Relaxed structures from a DFT study of the reaction OH* → H* + O* on Si-terminated tetragonal MoSi2(112) precovered with 7.3 O per nm²

They can include metastable forms and reference structures, such as a clean host or a free molecule. Learned potentials proposed many of the starting structures, and made any amorphous part.

A slab (Mo24O9Si60), relaxed in rev-vdW-DF2 with the first 48 atoms held:
93
Lattice="12.8556 0 0 -3.222 9.6417 0 0 0 25" pbc="T T F"
Si 3.178 3.18 6
Si 9.606 3.18 6
Si -0.039 6.394 6
Si 6.389 6.394 6
Si 3.172 9.608 6
Si 9.6 9.608 6
Si 5.609 2.397 6.673
Si 12.036 2.397 6.673
Si 2.392 5.611 6.673
Si 8.82 5.611 6.673
Si -0.825 8.825 6.673
Si 5.603 8.825 6.673
Mo 1.581 1.583 7.321
Mo 8.009 1.583 7.321
Mo 4.793 4.797 7.321
Mo 11.22 4.797 7.321
Mo 1.576 8.011 7.321
Mo 8.004 8.011 7.321
Si 3.982 0.769 7.968
Si 10.41 0.769 7.968
Si 0.765 3.983 7.968
Si 7.193 3.983 7.968
Si 3.977 7.197 7.968
Si 10.404 7.197 7.968
Si 3.196 3.199 8.641
Si 9.624 3.199 8.641
Si -0.02 6.413 8.641
Si 6.407 6.413 8.641
Si 3.191 9.627 8.641
Si 9.619 9.627 8.641
Mo 5.597 2.385 9.289
Mo 12.024 2.385 9.289
Mo 2.38 5.599 9.289
Mo 8.808 5.599 9.289
Mo -0.836 8.813 9.289
Mo 5.591 8.813 9.289
Si 1.57 1.571 9.937
Si 7.997 1.571 9.937
Si 4.781 4.785 9.937
Si 11.209 4.785 9.937
Si 1.564 7.999 9.937
Si 7.992 7.999 9.937
Si 4 0.787 10.609
Si 10.428 0.787 10.609
Si 0.784 4.001 10.609
Si 7.212 4.001 10.609
Si 3.995 7.215 10.609
Si 10.423 7.215 10.609
Mo -0.01 6.386 11.197
Mo 6.375 6.415 11.204
Mo 12.816 -0.001 11.287
Mo 3.175 3.206 11.299
Mo 9.624 3.179 11.291
Mo 3.188 9.602 11.261
Si 12.007 2.401 11.848
Si 2.376 5.588 11.869
Si 5.581 8.786 11.931
Si 5.558 2.371 12.002
Si 8.776 5.581 12.075
Si -0.814 8.735 12.057
Si 1.589 1.602 12.515
Si 8.001 1.603 12.526
Si -1.555 4.864 12.543
Si 4.819 4.906 12.527
Si 8.046 7.993 12.486
Si 1.641 8.055 12.536
Mo 7.132 3.991 13.106
Mo 10.428 7.176 13.1
Mo 3.985 0.763 13.15
Mo 0.812 3.987 13.248
Mo 4.003 7.219 13.225
Mo 10.458 0.821 13.277
Si 9.254 3.131 14.035
Si 9.47 9.275 14.045
Si 3.021 2.925 14.103
Si 12.029 2.429 14.284
Si 2.192 5.851 14.316
Si 5.952 0.304 14.525
Si 5.747 8.844 14.473
Si 7.043 5.88 14.624
Si 5.633 2.852 14.654
Si -0.737 9.202 14.735
O 5.883 7.14 14.794
O 4.015 8.854 14.803
O 0.614 5.972 14.918
Si -0.834 6.899 15.042
O 0.971 0.267 15.145
O 4.186 3.502 15.221
O 9.983 4.131 15.179
Si 9.818 5.822 15.175
O 6.243 1.563 15.578
O 8.248 6.184 15.716
O -1.811 6.257 16.25
